Relaxed structures: I41/amd Sn(110) on Pnma PdSi(011)

9 cells of Sn(110) on 3 of PdSi(011), with [1-15] along [11-1]; the film is strained by +0.2% and −0.4% in the plane and +0.2% along its normal. The learned potential PET-MAD placed the film on the substrate, for up to three pairs of terminations. DFT then relaxed up to 6 Å on each side of the interface, with the rest of the substrate held and the rest of the film rigid, and the same atoms of each slab alone.

The interface (Pd48Si48Sn54), relaxed in r2SCAN+rVV10:
150
Lattice="5.5992 7.0309 0 -11.1984 7.0309 0 0 0 35.84" pbc="T T F"
Si -4.652 4.138 6.607
Si 0.948 4.138 6.607
Si -9.339 7.651 6.601
Si -3.74 7.651 6.601
Si 1.86 7.651 6.601
Si -4.652 11.169 6.607
Pd -2.803 2.75 7.35
Pd -5.594 6.267 7.344
Pd 0.005 6.267 7.344
Pd -8.402 9.781 7.35
Pd -2.803 9.781 7.35
Pd -5.594 13.298 7.344
Pd 0.07 2.05 7.629
Pd -8.466 5.567 7.636
Pd -2.867 5.567 7.636
Pd 2.732 5.567 7.636
Pd -5.529 9.081 7.629
Pd 0.07 9.081 7.629
Si -6.596 4.146 8.233
Si -0.996 4.146 8.233
Si -7.401 7.663 8.229
Si -1.802 7.663 8.229
Si 3.797 7.663 8.229
Si -6.596 11.177 8.233
Si -4.612 5.612 9.416
Si 0.988 5.612 9.416
Si -9.386 9.127 9.417
Si -3.787 9.127 9.417
Si 1.813 9.127 9.417
Si -4.611 12.643 9.416
Pd -0.029 0.695 10.182
Pd -2.77 4.213 10.187
Pd 2.83 4.213 10.187
Pd -5.628 7.726 10.182
Pd -0.029 7.726 10.182
Pd -2.77 11.243 10.187
Pd -5.592 3.559 10.485
Pd 0.008 3.559 10.485
Pd -8.405 7.076 10.488
Pd -2.806 7.076 10.488
Pd 2.794 7.076 10.488
Pd -5.592 10.59 10.485
Si -1.829 2.152 11.262
Si -6.569 5.666 11.264
Si -0.97 5.666 11.264
Si -7.428 9.183 11.262
Si -1.829 9.183 11.262
Si -6.569 12.697 11.264
Si 1.788 3.707 12.333
Si -10.19 7.215 12.334
Si 1.004 7.228 12.349
Si -3.814 10.714 12.338
Si -3.811 3.7 12.356
Si -4.589 7.205 12.351
Pd -0.031 2.28 13.092
Pd -8.362 5.767 13.078
Pd 2.827 5.785 13.114
Pd -5.628 9.298 13.118
Pd -2.777 5.773 13.162
Pd -0.026 9.303 13.151
Pd 0.034 5.186 13.435
Pd -8.441 8.687 13.43
Pd -2.84 8.683 13.446
Pd -5.563 12.215 13.448
Pd -5.575 5.163 13.47
Pd 2.756 8.688 13.457
Si -1.771 3.744 14.244
Si -6.636 7.252 14.203
Si -1.022 7.264 14.238
Si 4.575 7.276 14.195
Si -7.404 10.782 14.206
Si -1.784 10.766 14.267
Si 0.986 1.76 15.297
Si -4.635 8.74 15.349
Si -3.75 12.272 15.305
Si -3.773 5.26 15.445
Si 1.837 5.304 15.383
Si 1.001 8.819 15.413
Pd -0.019 3.881 16.046
Pd -8.354 7.377 16.035
Pd -5.667 10.869 16.001
Pd -5.661 3.873 16.143
Pd -2.767 7.376 16.074
Pd 2.899 7.424 16.113
Pd -5.641 6.663 16.331
Pd 0.056 6.715 16.318
Pd -8.416 10.176 16.345
Pd -5.542 13.675 16.271
Pd -2.75 3.17 16.364
Pd -2.886 10.194 16.382
Si 3.792 5.316 17.018
Si -1.767 5.319 17.11
Si -6.563 8.822 17.136
Si -0.999 8.855 17.114
Si -0.739 1.795 17.19
Si -7.547 5.324 17.221
Sn 1.553 2.091 18.74
Sn -4.659 10.017 18.734
Sn -4.194 13.083 18.712
Sn 2.772 8.022 18.848
Sn -5.847 3.687 19.081
Sn -5.411 6.898 19.065
Sn -1.239 7.178 19.138
Sn -2.433 3.928 19.276
Sn 2.608 4.858 19.277
Sn -7.608 7.656 20.919
Sn 4.881 6.876 20.951
Sn -3.275 8.45 21.002
Sn -2.517 11.578 21.039
Sn -0.18 2.919 21.112
Sn -6.779 10.571 21.098
Sn 0.534 5.949 21.154
Sn 1.073 9.043 21.245
Sn -3.876 5.405 21.306
Sn 2.102 3.422 23.109
Sn 2.765 6.552 23.081
Sn -9.745 7.331 23.085
Sn -5.445 8.015 23.118
Sn -4.714 11.253 23.106
Sn -2.289 2.643 23.151
Sn -6.088 4.903 23.169
Sn -1.623 5.776 23.22
Sn -1.135 8.804 23.193
Sn -0.444 1.403 25.207
Sn -4.177 3.747 25.207
Sn 0.178 4.528 25.207
Sn -7.91 6.091 25.207
Sn -3.555 6.872 25.207
Sn 0.8 7.653 25.207
Sn -7.288 9.215 25.207
Sn -2.933 9.997 25.207
Sn -6.666 12.34 25.207
Sn -1.999 4.121 27.338
Sn 2.356 4.902 27.338
Sn -5.732 6.464 27.338
Sn -1.377 7.245 27.338
Sn 2.978 8.027 27.338
Sn -9.464 8.808 27.338
Sn -5.109 9.589 27.338
Sn -0.755 10.37 27.338
Sn -4.487 12.714 27.338
Sn -0.122 2.969 29.333
Sn -3.855 5.313 29.333
Sn 0.5 6.094 29.333
Sn 4.855 6.875 29.333
Sn -7.587 7.657 29.333
Sn -3.232 8.438 29.333
Sn 1.123 9.219 29.333
Sn -6.965 10.781 29.333
Sn -2.61 11.562 29.333

The strained slab of I41/amd Sn(110) alone (Sn54), relaxed in r2SCAN+rVV10:
54
Lattice="5.5992 7.0309 0 -11.1984 7.0309 0 0 0 24" pbc="T T F"
Sn -2.206 1.602 6.789
Sn -5.94 3.945 6.788
Sn -1.585 4.726 6.789
Sn 2.772 5.507 6.788
Sn -9.672 6.288 6.789
Sn -5.318 7.069 6.788
Sn -0.963 7.851 6.789
Sn -9.049 9.413 6.789
Sn -4.695 10.194 6.788
Sn -0.06 2.818 8.766
Sn -3.794 5.162 8.765
Sn 0.562 5.943 8.765
Sn 4.917 6.724 8.766
Sn -7.526 7.506 8.766
Sn -3.172 8.287 8.765
Sn 1.184 9.068 8.765
Sn -6.904 10.63 8.766
Sn -2.549 11.412 8.765
Sn -2.239 2.854 10.931
Sn 2.116 3.636 10.931
Sn -5.972 5.197 10.931
Sn -1.617 5.979 10.93
Sn 2.738 6.76 10.931
Sn -9.705 7.542 10.931
Sn -5.35 8.323 10.931
Sn -0.995 9.104 10.931
Sn -4.728 11.447 10.931
Sn -0.55 1.365 13.004
Sn -4.283 3.709 13.004
Sn 0.072 4.49 13.004
Sn -8.016 6.053 13.004
Sn -3.661 6.834 13.004
Sn 0.694 7.615 13.004
Sn -7.394 9.177 13.004
Sn -3.039 9.959 13.004
Sn -6.772 12.302 13.004
Sn -2.105 4.083 15.135
Sn 2.25 4.864 15.135
Sn -5.838 6.426 15.135
Sn -1.483 7.207 15.135
Sn 2.872 7.989 15.135
Sn -9.57 8.77 15.135
Sn -5.215 9.551 15.135
Sn -0.86 10.332 15.135
Sn -4.593 12.676 15.135
Sn -0.228 2.931 17.13
Sn -3.961 5.275 17.13
Sn 0.395 6.056 17.13
Sn 4.749 6.837 17.13
Sn -7.693 7.618 17.13
Sn -3.338 8.4 17.13
Sn 1.017 9.181 17.13
Sn -7.071 10.743 17.13
Sn -2.716 11.524 17.13
